Relaxed point defects in NaZr2N3 (I4/mmm)

Each is one defect in a periodic cell, named by the atoms that it adds and removes. Nearby atoms may have rearranged, and its site needn't be the most stable one. Unless it was free, the lattice is the bulk crystal's, which may come from another functional.

One N vacancy (N35Na12Zr24), relaxed in r2SCAN:
71
Lattice="0 0 11.2477 -2.0236 -10.1182 -5.6238 4.0473 -28.3309 -11.2477" pbc="T T T"
N 2.024 -36.451 -14.02
Zr 2.025 -34.398 -13.266
N 2.025 -34.335 -11.248
N 2.03 -30.348 -11.248
N 2.038 -26.322 -11.248
Zr 2.025 -34.398 -9.23
Zr 2.026 -30.352 -9.219
Zr 2.029 -26.312 -9.221
Zr 2.018 -22.265 -9.221
N 2.024 -36.451 -8.476
N 2.025 -32.374 -8.433
N 2.049 -28.332 -8.396
N 2.026 -24.291 -8.435
N -0.007 -22.257 -8.435
N -0.004 -18.214 -8.433
Zr 0.003 -20.235 -7.642
Na 2.043 -34.4 -5.624
Na 1.83 -30.548 -5.624
Na 1.829 -26.113 -5.624
Na 2.072 -22.212 -5.624
N 0.067 -20.235 -5.624
Na 2.022 -18.232 -5.624
N -0.013 -16.202 -5.624
Na 2.024 -14.165 -5.624
N -0.015 -12.127 -5.624
Zr 0.003 -20.235 -3.606
Zr 0.005 -16.184 -3.597
Zr -0.005 -12.137 -3.597
Zr -0.002 -8.097 -3.595
N 2.049 -28.332 -2.852
N 2.025 -32.374 -2.815
N 2.026 -24.291 -2.812
N -0.007 -22.257 -2.812
N 2.027 -20.235 -2.809
N -0.004 -18.214 -2.815
N 2.031 -16.192 -2.811
N -0.003 -14.158 -2.811
N -0.026 -10.118 -2.772
N -0.001 -6.075 -2.809
Zr 2.026 -30.352 -2.029
Zr 2.029 -26.312 -2.027
Zr 2.018 -22.265 -2.027
Zr 2.02 -18.214 -2.018
Zr 2.024 -14.165 -2.032
N 2.036 -22.247 0
Na 0.002 -20.217 0
N 1.957 -18.214 0
Na -0.048 -16.237 0
N 2.024 -14.165 0
Na 0.194 -12.336 0
Na 0.194 -7.901 0
Na -0.019 -4.049 0
Na 0 0 0
Zr 2.02 -18.214 2.018
Zr 2.024 -14.165 2.032
N 2.027 -20.235 2.809
N 2.031 -16.192 2.811
N -0.003 -14.158 2.811
N -0.026 -10.118 2.772
N -0.001 -6.075 2.809
N -0.001 -1.998 2.852
Zr 0.005 -16.184 3.597
Zr -0.005 -12.137 3.597
Zr -0.002 -8.097 3.595
Zr -0.001 -4.051 3.606
Zr 0 0 3.59
N -0.006 -8.101 5.624
N -0.002 -4.114 5.624
Zr -0.001 -4.051 7.642
Zr 0 0 7.658
N -0.001 -1.998 8.396
